Relaxed structures: ZrNBr on GaS

In the stack, the two sheets are strained by up to about 3% to share a cell.

The stack (Br14Ga14N14S14Zr14), relaxed in r2SCAN+rVV10:
70
Lattice="9.5491 0 0 -4.7746 8.2698 0 0 0 28.7064" pbc="T T F"
S 4.091 0.789 7.013
S 0.681 1.971 7.014
S 6.821 3.148 7.013
S 3.413 4.333 7.013
S 0 5.513 7.012
S -3.408 6.695 7.014
S 2.727 7.874 7.014
Ga 0 0 8.075
Ga 6.137 1.178 8.078
Ga 2.727 2.367 8.078
Ga -0.69 3.549 8.078
Ga 5.461 4.726 8.078
Ga 2.046 5.898 8.078
Ga -1.356 7.094 8.078
Ga 6.137 1.179 10.522
Ga 2.728 2.365 10.522
Ga -0.687 3.544 10.521
Ga 5.46 4.726 10.522
Ga 2.048 5.904 10.521
Ga -1.362 7.093 10.522
Ga -4.775 8.269 10.519
S 4.09 0.789 11.59
S 0.686 1.97 11.58
S 6.822 3.145 11.588
S 3.413 4.336 11.584
S -0.002 5.512 11.573
S -3.41 6.692 11.587
S 2.725 7.878 11.585
Br 5.769 0.958 15.124
Br -0.377 2.14 15.13
Br 3.036 3.316 15.13
Br 6.448 4.505 15.125
Br 0.313 5.684 15.139
Br 3.723 6.862 15.125
Br -2.418 8.047 15.124
Zr 7.814 0.563 17.114
Zr 1.675 1.746 17.114
Zr 5.084 2.926 17.115
Zr -1.055 4.109 17.116
Zr 2.355 5.29 17.115
Zr 5.767 6.471 17.114
Zr -0.372 7.651 17.115
N 0.311 0.17 17.561
N 3.721 1.351 17.561
N 7.13 2.534 17.562
N 0.992 3.714 17.561
N 4.402 4.895 17.561
N -1.737 6.077 17.561
N 1.675 7.259 17.562
N 7.813 0.564 19.292
N 1.674 1.745 19.292
N 5.084 2.926 19.292
N -1.054 4.108 19.293
N 2.356 5.289 19.293
N 5.766 6.471 19.293
N -0.372 7.652 19.293
Zr 0.311 0.17 19.742
Zr 3.719 1.352 19.74
Zr 7.13 2.533 19.74
Zr 0.992 3.714 19.74
Zr 4.403 4.895 19.739
Zr -1.737 6.077 19.741
Zr 1.674 7.258 19.741
Br 5.766 0.958 21.725
Br -0.372 2.139 21.725
Br 3.038 3.32 21.725
Br 6.448 4.502 21.725
Br 0.31 5.683 21.726
Br 3.72 6.864 21.725
Br -2.418 8.047 21.725
